Relaxed crystal structures

BiMoSbSe5 (R3m), relaxed in r2SCAN+rVV10:
{"group": "R3m", "cell": {"a": 3.717, "c": 50.099}, "sites": [["Bi", "3a", 0, 0, 0], ["Mo", "3a", 0, 0, 0.1245], ["Sb", "3a", 0, 0, 0.9163], ["Se", "3a", 0, 0, 0.2159], ["Se", "3a", 0, 0, 0.3688], ["Se", "3a", 0, 0, 0.6232], ["Se", "3a", 0, 0, 0.7606], ["Se", "3a", 0, 0, 0.8217]]}

BiMoSbSe5 (P3), relaxed in r2SCAN+rVV10:
{"group": "P3", "cell": {"a": 6.833, "c": 20.609}, "sites": [["Mo", "1a", 0, 0, 0], ["Mo", "3d", 0.4996, -0.0008, 0], ["Se", "1c", "2/3", "1/3", 0.078], ["Se", "3d", 0.1665, 0.3331, 0.0789], ["Se", "1c", "2/3", "1/3", 0.9221], ["Se", "3d", 0.1666, 0.3332, 0.9211], ["Se", "1a", 0, 0, 0.2419], ["Se", "1b", "1/3", "2/3", 0.2428], ["Se", "1c", "2/3", "1/3", 0.245], ["Bi", "3d", 0.3287, -0.0033, 0.3232], ["Se", "3d", 0.6609, 0.0048, 0.4216], ["Bi", "1a", 0, 0, 0.5043], ["Sb", "1b", "1/3", "2/3", 0.5044], ["Se", "3d", 0.3443, 0.0055, 0.5875], ["Sb", "3d", 0.668, -0.0029, 0.6802], ["Se", "1a", 0, 0, 0.7573], ["Se", "1b", "1/3", "2/3", 0.7564], ["Se", "1c", "2/3", "1/3", 0.7547]]}

BiMoSbSe5 (P1), relaxed in r2SCAN+rVV10:
{"group": "P1", "cell": {"a": 6.823, "b": 6.824, "c": 21.308, "alpha": 88.67, "beta": 88.49, "gamma": 120}, "sites": [["Mo", "1a", 0, 0, 0], ["Mo", "1a", 0.4998, 0.0024, -0.0002], ["Mo", "1a", 0.0016, 0.5002, -0.0002], ["Mo", "1a", 0.5022, 0.5022, -0.0002], ["Se", "1a", 0.1565, 0.3211, 0.0758], ["Se", "1a", 0.6575, 0.3249, 0.0759], ["Se", "1a", 0.1546, 0.8219, 0.0764], ["Se", "1a", 0.6535, 0.8241, 0.0759], ["Se", "1a", 0.1815, 0.3451, 0.9236], ["Se", "1a", 0.6805, 0.3469, 0.9231], ["Se", "1a", 0.1775, 0.844, 0.9236], ["Se", "1a", 0.6788, 0.8483, 0.9236], ["Se", "1a", 0.4441, 0.1158, 0.2331], ["Se", "1a", 0.1375, 0.469, 0.2332], ["Se", "1a", 0.7934, 0.771, 0.2332], ["Bi", "1a", 0.7789, 0.107, 0.3102], ["Sb", "1a", 0.1134, 0.7732, 0.3078], ["Sb", "1a", 0.448, 0.4416, 0.3065], ["Se", "1a", 0.0983, 0.0943, 0.4022], ["Se", "1a", 0.4328, 0.7595, 0.4001], ["Se", "1a", 0.7637, 0.4257, 0.3998], ["Bi", "1a", 0.4178, 0.0786, 0.495], ["Bi", "1a", 0.0827, 0.4118, 0.4947], ["Bi", "1a", 0.7506, 0.7464, 0.4947], ["Se", "1a", 0.7422, 0.0666, 0.5733], ["Se", "1a", 0.0715, 0.7383, 0.5734], ["Se", "1a", 0.3998, 0.3963, 0.5731], ["Sb", "1a", 0.3824, 0.7135, 0.7046], ["Sb", "1a", 0.7156, 0.3805, 0.7026], ["Se", "1a", 0.3968, 0.0401, 0.7675], ["Se", "1a", 0.0361, 0.3919, 0.7672], ["Se", "1a", 0.6841, 0.6794, 0.7675]]}

BiMoSbSe5 (P1), relaxed in r2SCAN+rVV10:
{"group": "P1", "cell": {"a": 8.503, "b": 11.411, "c": 24.167, "alpha": 94.94, "beta": 89.73, "gamma": 72.51}, "sites": [["Mo", "1a", 0, 0, 0], ["Mo", "1a", 0.5999, 0.1006, -0.0012], ["Mo", "1a", 0.2, 0.2014, 0.0003], ["Mo", "1a", 0.8008, 0.3001, -0.0003], ["Mo", "1a", 0.4008, 0.4005, -0.0001], ["Mo", "1a", 0.0003, 0.5006, 0.0004], ["Mo", "1a", 0.6008, 0.6003, 0.0002], ["Mo", "1a", 0.2012, 0.6996, 0.001], ["Mo", "1a", 0.8001, 0.8003, -0.0005], ["Mo", "1a", 0.3991, 0.9003, 0], ["Se", "1a", 0.1947, 0.0485, 0.0697], ["Se", "1a", 0.7944, 0.147, 0.0685], ["Se", "1a", 0.3972, 0.2478, 0.0689], ["Se", "1a", -0.0053, 0.3479, 0.0698], ["Se", "1a", 0.5968, 0.447, 0.0692], ["Se", "1a", 0.196, 0.5469, 0.0701], ["Se", "1a", 0.7948, 0.6491, 0.0694], ["Se", "1a", 0.3963, 0.7483, 0.07], ["Se", "1a", -0.0063, 0.8477, 0.0694], ["Se", "1a", 0.595, 0.9492, 0.0683], ["Se", "1a", 0.2071, 0.0215, 0.9314], ["Se", "1a", 0.8096, 0.1195, 0.9298], ["Se", "1a", 0.4072, 0.2206, 0.93], ["Se", "1a", 0.0089, 0.3203, 0.9306], ["Se", "1a", 0.609, 0.42, 0.9303], ["Se", "1a", 0.2084, 0.5201, 0.931], ["Se", "1a", 0.8091, 0.6192, 0.9305], ["Se", "1a", 0.4085, 0.7185, 0.931], ["Se", "1a", 0.012, 0.8177, 0.9313], ["Se", "1a", 0.6066, 0.9191, 0.9303], ["Se", "1a", 0.1058, -0.0744, 0.2069], ["Se", "1a", 0.5899, -0.1001, 0.2087], ["Se", "1a", 0.2643, 0.2391, 0.2108], ["Se", "1a", 0.7759, 0.2647, 0.2091], ["Se", "1a", 0.4363, 0.5891, 0.2074], ["Se", "1a", 0.933, 0.571, 0.2088], ["Bi", "1a", 0.3035, 0.0322, 0.2693], ["Bi", "1a", 0.8114, 0.0492, 0.2717], ["Bi", "1a", 0.4833, 0.3842, 0.2735], ["Bi", "1a", 0.9805, 0.3701, 0.2719], ["Bi", "1a", 0.6404, 0.6996, 0.2693], ["Bi", "1a", 0.1401, 0.7099, 0.2721], ["Se", "1a", 0.521, 0.1847, 0.3517], ["Se", "1a", 0.9897, 0.1534, 0.3493], ["Se", "1a", 0.6654, 0.4859, 0.3543], ["Se", "1a", 0.1825, 0.5202, 0.3505], ["Se", "1a", 0.8468, 0.8474, 0.3471], ["Se", "1a", 0.3322, 0.8182, 0.3508], ["Bi", "1a", 0.033, -0.0443, 0.4248], ["Bi", "1a", 0.5348, -0.0385, 0.4277], ["Sb", "1a", 0.1951, 0.3066, 0.4342], ["Sb", "1a", 0.6877, 0.2827, 0.4258], ["Bi", "1a", 0.3718, 0.6234, 0.4286], ["Bi", "1a", 0.8792, 0.6368, 0.435], ["Se", "1a", 0.2459, 0.0998, 0.487], ["Se", "1a", 0.7359, 0.0757, 0.4877], ["Se", "1a", 0.4048, 0.4038, 0.4897], ["Se", "1a", 0.933, 0.4341, 0.4945], ["Se", "1a", 0.584, 0.7669, 0.4944], ["Se", "1a", 0.0788, 0.7517, 0.4951], ["Se", "1a", 0.0915, 0.4873, 0.6323], ["Se", "1a", 0.5788, 0.4853, 0.6308], ["Sb", "1a", 0.3641, 0.3872, 0.6845], ["Sb", "1a", 0.8627, 0.3819, 0.6809], ["Se", "1a", 0.2092, 0.1922, 0.7274], ["Se", "1a", 0.7295, 0.1905, 0.7284], ["Sb", "1a", 0.0291, 0.0287, 0.7721], ["Sb", "1a", 0.5345, 0.0181, 0.7757], ["Se", "1a", 0.3567, 0.8762, 0.8086], ["Se", "1a", 0.8399, 0.8821, 0.8072], ["Se", "1a", 0.2213, 0.6086, 0.7738], ["Se", "1a", 0.7281, 0.5993, 0.7696], ["Sb", "1a", 0.4442, 0.7092, 0.7207], ["Sb", "1a", 0.947, 0.7043, 0.7207], ["Se", "1a", 0.091, 0.9001, 0.6777], ["Se", "1a", 0.5802, 0.9038, 0.677], ["Sb", "1a", 0.2759, 0.0655, 0.6324], ["Sb", "1a", 0.7729, 0.0722, 0.6298], ["Se", "1a", 0.4607, 0.2098, 0.5985], ["Se", "1a", 0.9519, 0.21, 0.5917]]}

BiMoSbSe5 (P1), relaxed in r2SCAN+rVV10:
{"group": "P1", "cell": {"a": 5.817, "b": 9, "c": 21.457, "alpha": 86.81, "beta": 90.22, "gamma": 70.76}, "sites": [["Mo", "1a", 0, 0, 0], ["Mo", "1a", 0.3999, 0.2002, -0.0006], ["Mo", "1a", 0.8016, 0.3992, -0.0001], ["Mo", "1a", 0.2013, 0.6001, 0.0001], ["Mo", "1a", 0.6017, 0.8007, 0], ["Se", "1a", 0.3406, -0.0108, 0.0763], ["Se", "1a", 0.7396, 0.1883, 0.0758], ["Se", "1a", 0.1428, 0.3887, 0.0759], ["Se", "1a", 0.5441, 0.5884, 0.076], ["Se", "1a", 0.9421, 0.7888, 0.0765], ["Se", "1a", 0.3262, 0.0116, 0.9237], ["Se", "1a", 0.727, 0.2118, 0.9231], ["Se", "1a", 0.1267, 0.4128, 0.9234], ["Se", "1a", 0.5289, 0.6124, 0.9239], ["Se", "1a", 0.9299, 0.811, 0.9239], ["Sb", "1a", 0.4786, 0.2795, 0.233], ["Sb", "1a", 0.7716, 0.602, 0.2272], ["Se", "1a", 0.6651, -0.0266, 0.2293], ["Se", "1a", 0.9162, 0.2976, 0.2269], ["Se", "1a", 0.3007, 0.6615, 0.2329], ["Bi", "1a", 0.6598, -0.053, 0.3555], ["Bi", "1a", 0.3151, 0.619, 0.3635], ["Se", "1a", 0.143, -0.0393, 0.3681], ["Se", "1a", 0.4296, 0.2822, 0.3543], ["Se", "1a", 0.8224, 0.6004, 0.3516], ["Bi", "1a", 0.1693, -0.0551, 0.4989], ["Sb", "1a", 0.5131, 0.2611, 0.5047], ["Se", "1a", 0.6517, -0.059, 0.505], ["Se", "1a", 0.9467, 0.2872, 0.4988], ["Se", "1a", 0.3, 0.6093, 0.502], ["Bi", "1a", 0.9894, 0.2634, 0.6445], ["Bi", "1a", 0.3173, 0.591, 0.6371], ["Se", "1a", 0.1142, -0.0732, 0.6469], ["Se", "1a", 0.4885, 0.247, 0.6303], ["Se", "1a", 0.7961, 0.6104, 0.6466], ["Sb", "1a", 0.192, -0.0727, 0.7687], ["Sb", "1a", 0.8337, 0.6097, 0.7706], ["Se", "1a", 0.6473, -0.084, 0.7694], ["Se", "1a", 1.0245, 0.2361, 0.7711], ["Se", "1a", 0.3081, 0.5621, 0.7699]]}

BiMoSbSe5 (P1), relaxed in r2SCAN+rVV10:
{"group": "P1", "cell": {"a": 8.601, "b": 11.268, "c": 23.484, "alpha": 92.56, "beta": 90.87, "gamma": 73.36}, "sites": [["Mo", "1a", 0, 0, 0], ["Mo", "1a", 0.5994, 0.1002, -0.0015], ["Mo", "1a", 0.199, 0.2005, -0.0007], ["Mo", "1a", 0.7999, 0.2998, -0.0004], ["Mo", "1a", 0.3996, 0.4002, -0.0004], ["Mo", "1a", -0.0013, 0.5011, 0.0011], ["Mo", "1a", 0.5995, 0.6, 0.0001], ["Mo", "1a", 0.1997, 0.7002, 0.0011], ["Mo", "1a", 0.7991, 0.8009, 0.0001], ["Mo", "1a", 0.3993, 0.9002, -0.0008], ["Se", "1a", 0.2025, 0.0399, 0.0706], ["Se", "1a", 0.8005, 0.1385, 0.0703], ["Se", "1a", 0.4027, 0.2386, 0.0697], ["Se", "1a", 0.002, 0.3386, 0.0713], ["Se", "1a", 0.6029, 0.4378, 0.0706], ["Se", "1a", 0.2034, 0.5383, 0.0718], ["Se", "1a", 0.7999, 0.6406, 0.0717], ["Se", "1a", 0.4027, 0.7403, 0.0713], ["Se", "1a", 0.0008, 0.84, 0.0717], ["Se", "1a", 0.5998, 0.9408, 0.0699], ["Se", "1a", 0.2004, 0.0259, 0.9283], ["Se", "1a", 0.8028, 0.1256, 0.9281], ["Se", "1a", 0.399, 0.2272, 0.9279], ["Se", "1a", -0.0002, 0.3287, 0.9291], ["Se", "1a", 0.6006, 0.4262, 0.9286], ["Se", "1a", 0.1989, 0.5272, 0.9301], ["Se", "1a", 0.8012, 0.6268, 0.9294], ["Se", "1a", 0.4001, 0.7248, 0.9291], ["Se", "1a", 0.0026, 0.8253, 0.9297], ["Se", "1a", 0.6014, 0.9254, 0.9278], ["Se", "1a", 0.1878, -0.0805, 0.2139], ["Se", "1a", 0.7031, -0.0703, 0.2162], ["Se", "1a", 0.3532, 0.237, 0.2182], ["Se", "1a", 0.8677, 0.2502, 0.2139], ["Se", "1a", 0.5165, 0.5802, 0.2108], ["Se", "1a", 1.0219, 0.5848, 0.2144], ["Sb", "1a", 0.412, 0.045, 0.2848], ["Bi", "1a", 0.9173, 0.0299, 0.2801], ["Bi", "1a", 0.5837, 0.374, 0.2769], ["Bi", "1a", 1.0729, 0.3561, 0.2784], ["Bi", "1a", 0.7495, 0.7103, 0.2776], ["Bi", "1a", 0.2422, 0.7035, 0.2719], ["Se", "1a", 0.6073, 0.1406, 0.3592], ["Se", "1a", 1.1403, 0.1539, 0.3574], ["Se", "1a", 0.7719, 0.4797, 0.3574], ["Se", "1a", 0.3064, 0.492, 0.3603], ["Se", "1a", 0.9419, 0.8125, 0.359], ["Se", "1a", 0.438, 0.8065, 0.3637], ["Sb", "1a", 0.3265, 0.2629, 0.4311], ["Sb", "1a", 0.5061, 0.5988, 0.4172], ["Sb", "1a", 0.6751, -0.0723, 0.4265], ["Sb", "1a", 1.0017, 0.5967, 0.4393], ["Se", "1a", 0.3974, 0.061, 0.499], ["Se", "1a", 0.86, 0.0355, 0.4967], ["Se", "1a", 0.5431, 0.3648, 0.5008], ["Se", "1a", 1.0569, 0.3906, 0.4989], ["Se", "1a", 0.7409, 0.7204, 0.5032], ["Se", "1a", 0.2033, 0.6945, 0.5008], ["Sb", "1a", 0.5989, 0.1589, 0.5607], ["Sb", "1a", 0.926, 0.8282, 0.5732], ["Sb", "1a", 1.0948, 0.1562, 0.5827], ["Sb", "1a", 0.2739, 0.4923, 0.5687], ["Se", "1a", 0.1639, -0.0513, 0.6361], ["Se", "1a", 0.6595, -0.0563, 0.6409], ["Se", "1a", 0.2942, 0.264, 0.6395], ["Se", "1a", 0.8288, 0.2741, 0.6427], ["Se", "1a", 0.4602, 0.6003, 0.6424], ["Se", "1a", 0.993, 0.6149, 0.6406], ["Bi", "1a", 0.3588, 0.0522, 0.7281], ["Bi", "1a", 0.8519, 0.0445, 0.7226], ["Bi", "1a", 0.5281, 0.3989, 0.7214], ["Bi", "1a", 1.017, 0.3815, 0.7229], ["Bi", "1a", 0.6821, 0.7254, 0.7196], ["Sb", "1a", 0.1871, 0.7097, 0.715], ["Se", "1a", 0.5798, 0.1698, 0.7857], ["Se", "1a", 1.0847, 0.1761, 0.7894], ["Se", "1a", 0.7327, 0.5059, 0.786], ["Se", "1a", 0.2473, 0.5174, 0.7815], ["Se", "1a", 0.8973, 0.8238, 0.7836], ["Se", "1a", 0.413, 0.8368, 0.7861]]}

BiMoSbSe5 (P-1), relaxed in r2SCAN+rVV10:
{"group": "P-1", "cell": {"a": 6.838, "b": 6.836, "c": 40.563, "alpha": 92.71, "beta": 88.46, "gamma": 119.98}, "sites": [["Mo", "2i", 0.3317, 0.6892, 0.0796], ["Mo", "2i", 0.8301, 0.6872, 0.0796], ["Mo", "2i", 0.3315, 0.1879, 0.0795], ["Mo", "2i", 0.8322, 0.1881, 0.0796], ["Se", "2i", 0.1666, 0.3449, 0.0395], ["Se", "2i", 0.6658, 0.3433, 0.0395], ["Se", "2i", 0.1648, 0.8438, 0.0395], ["Se", "2i", 0.6658, 0.8442, 0.0396], ["Se", "2i", 0.1657, 0.3672, 0.1194], ["Se", "2i", 0.6636, 0.3636, 0.1196], ["Se", "2i", 0.1615, 0.865, 0.1195], ["Se", "2i", 0.6638, 0.8658, 0.1197], ["Se", "2i", 0.3458, -0.0792, 0.2027], ["Se", "2i", 0.0035, 0.2494, 0.2033], ["Se", "2i", 0.6762, 0.5903, 0.2029], ["Sb", "2i", 0.6732, -0.0671, 0.2418], ["Sb", "2i", 0.0097, 0.5982, 0.2415], ["Sb", "2i", 0.3397, 0.2605, 0.2417], ["Se", "2i", -0.001, -0.0603, 0.2886], ["Se", "2i", 0.3425, 0.6026, 0.289], ["Se", "2i", 0.6782, 0.2889, 0.2886], ["Bi", "2i", 0.3396, -0.0446, 0.3311], ["Sb", "2i", 0.0071, 0.2897, 0.3311], ["Se", "2i", 0.6762, -0.0373, 0.3736], ["Se", "2i", -0.0055, 0.6273, 0.3731], ["Se", "2i", 0.3411, 0.3096, 0.373], ["Bi", "2i", 0.0058, -0.0184, 0.4232], ["Bi", "2i", 0.3347, 0.6485, 0.4231], ["Bi", "2i", 0.6683, 0.3098, 0.4232], ["Se", "2i", 0.3351, -0.0093, 0.4642], ["Se", "2i", 0.0011, 0.3238, 0.4637], ["Se", "2i", 0.6684, 0.6578, 0.4637]]}

BiMoSbSe5 (P1), relaxed in r2SCAN+rVV10:
{"group": "P1", "cell": {"a": 8.517, "b": 11.589, "c": 21.912, "alpha": 92.26, "beta": 89.22, "gamma": 74.68}, "sites": [["Mo", "1a", 0, 0, 0], ["Mo", "1a", 0.6009, 0.0992, 0.0004], ["Mo", "1a", 0.2008, 0.1993, 0.0012], ["Mo", "1a", 0.7996, 0.2998, 0.0004], ["Mo", "1a", 0.3999, 0.3991, 0.0005], ["Mo", "1a", 0.0004, 0.4992, 0.001], ["Mo", "1a", 0.5996, 0.6002, 0.0004], ["Mo", "1a", 0.199, 0.7003, 0.0001], ["Mo", "1a", 0.8003, 0.7997, 0.0002], ["Mo", "1a", 0.4004, 0.8998, -0.0001], ["Se", "1a", 0.1988, 0.0387, 0.0762], ["Se", "1a", 0.799, 0.1392, 0.076], ["Se", "1a", 0.4007, 0.2386, 0.0763], ["Se", "1a", -0.0023, 0.3389, 0.0762], ["Se", "1a", 0.5981, 0.4406, 0.0757], ["Se", "1a", 0.1995, 0.5392, 0.0757], ["Se", "1a", 0.799, 0.6397, 0.0759], ["Se", "1a", 0.3973, 0.7401, 0.0754], ["Se", "1a", -0.0018, 0.8407, 0.0756], ["Se", "1a", 0.5991, 0.9388, 0.0756], ["Se", "1a", 0.2086, 0.0272, 0.9248], ["Se", "1a", 0.8083, 0.127, 0.9247], ["Se", "1a", 0.409, 0.2251, 0.9252], ["Se", "1a", 0.01, 0.326, 0.9255], ["Se", "1a", 0.6074, 0.4266, 0.9251], ["Se", "1a", 0.2082, 0.5263, 0.9251], ["Se", "1a", 0.8101, 0.6251, 0.9255], ["Se", "1a", 0.4085, 0.7265, 0.9246], ["Se", "1a", 0.0077, 0.8267, 0.9243], ["Se", "1a", 0.6097, 0.9261, 0.9244], ["Se", "1a", 0.1959, 0.3191, 0.2283], ["Se", "1a", 0.6972, 0.3176, 0.2272], ["Sb", "1a", 0.3833, 0.4673, 0.2247], ["Sb", "1a", 0.884, 0.4655, 0.2219], ["Se", "1a", 0.0786, 0.6887, 0.2226], ["Se", "1a", 0.5769, 0.6883, 0.2232], ["Sb", "1a", 0.227, 0.8696, 0.2266], ["Sb", "1a", 0.7264, 0.8702, 0.227], ["Se", "1a", -0.0441, 0.0505, 0.2355], ["Se", "1a", 0.4548, 0.0498, 0.2354], ["Se", "1a", 0.3823, 0.4939, 0.3456], ["Se", "1a", 0.8824, 0.4929, 0.3426], ["Bi", "1a", 0.0713, 0.6621, 0.3518], ["Bi", "1a", 0.5755, 0.6625, 0.3514], ["Se", "1a", 0.2575, 0.8624, 0.3481], ["Se", "1a", 0.7561, 0.8634, 0.3483], ["Bi", "1a", -0.0592, 0.0616, 0.3612], ["Bi", "1a", 0.4406, 0.0616, 0.3618], ["Se", "1a", 0.1324, 0.2324, 0.3836], ["Se", "1a", 0.6339, 0.2296, 0.3771], ["Se", "1a", 0.3259, 0.3848, 0.5131], ["Se", "1a", 0.8285, 0.3804, 0.5138], ["Sb", "1a", 0.1329, 0.213, 0.5042], ["Bi", "1a", 0.6292, 0.2211, 0.503], ["Se", "1a", -0.0359, 0.0239, 0.5008], ["Se", "1a", 0.44, 0.02, 0.5003], ["Bi", "1a", 0.2671, 0.8259, 0.4977], ["Sb", "1a", 0.7689, 0.8166, 0.4994], ["Se", "1a", 0.0604, 0.6568, 0.4876], ["Se", "1a", 0.5916, 0.6595, 0.4887], ["Se", "1a", 0.0171, 0.5457, 0.6542], ["Se", "1a", 0.5196, 0.5499, 0.6564], ["Bi", "1a", 0.3267, 0.3811, 0.6483], ["Bi", "1a", 0.8257, 0.3788, 0.6482], ["Se", "1a", 0.1439, 0.1786, 0.6537], ["Se", "1a", 0.64, 0.1772, 0.6514], ["Bi", "1a", 0.4555, 0.9783, 0.6404], ["Bi", "1a", 0.9584, 0.9816, 0.638], ["Se", "1a", 0.2647, 0.8098, 0.6222], ["Se", "1a", 0.7687, 0.8099, 0.6212], ["Se", "1a", 0.1976, 0.72, 0.7732], ["Se", "1a", 0.7113, 0.7269, 0.7723], ["Sb", "1a", -0.0004, 0.5805, 0.7754], ["Sb", "1a", 0.4989, 0.5675, 0.7775], ["Se", "1a", 0.3463, 0.3643, 0.7782], ["Se", "1a", 0.8126, 0.3536, 0.7787], ["Sb", "1a", 0.1465, 0.1439, 0.7739], ["Sb", "1a", 0.6384, 0.1958, 0.7743], ["Se", "1a", 0.4311, 0.982, 0.7656], ["Se", "1a", 0.9548, 0.9972, 0.7655]]}

BiMoSbSe5 (Pbam), relaxed in r2SCAN+rVV10:
{"group": "Pbam", "cell": {"a": 11.997, "b": 9.39, "c": 7.367}, "sites": [["Mo", "4e", 0, 0, 0.208], ["Bi", "4g", 0.3071, 0.1354, 0], ["Sb", "4h", 0.4311, 0.1795, 0.5], ["Se", "4f", 0, 0.5, 0.2376], ["Se", "8i", 0.3182, 0.3593, 0.2449], ["Se", "4g", 0.0769, 0.1857, 0], ["Se", "4h", 0.0908, 0.1387, 0.5]]}

BiMoSbSe5 (P21/c), relaxed in r2SCAN+rVV10:
{"group": "P2_1/c", "cell": {"a": 6.832, "b": 40.983, "c": 6.841, "beta": 119.95}, "sites": [["Bi", "4e", 0.0083, 0.0889, 0.1678], ["Bi", "4e", 0.3403, 0.0889, 0.8323], ["Mo", "4e", -0.1432, 0.25, 0.3276], ["Mo", "4e", 0.6431, 0.75, 0.6746], ["Sb", "4e", 0.3313, 0.591, 0.9998], ["Sb", "4e", 0.3302, 0, 0.1598], ["Se", "4e", 0.0061, 0.6293, -0.0005], ["Se", "4e", 0.0054, 0.04, 0.8307], ["Se", "4e", 0.3096, 0.7106, 0.5043], ["Se", "4e", 0.3099, 0.7103, 1.0059], ["Se", "4e", 0.3303, 0.6291, 0.6833], ["Se", "4e", 0.3249, 0.5398, 0.33], ["Se", "4e", 0.331, 0.0425, 0.5003], ["Se", "4e", 0.3527, 0.1291, 0.1837], ["Se", "4e", 0.1911, 0.2105, 0.4922], ["Se", "4e", 0.1892, 0.2105, -0.0089]]}
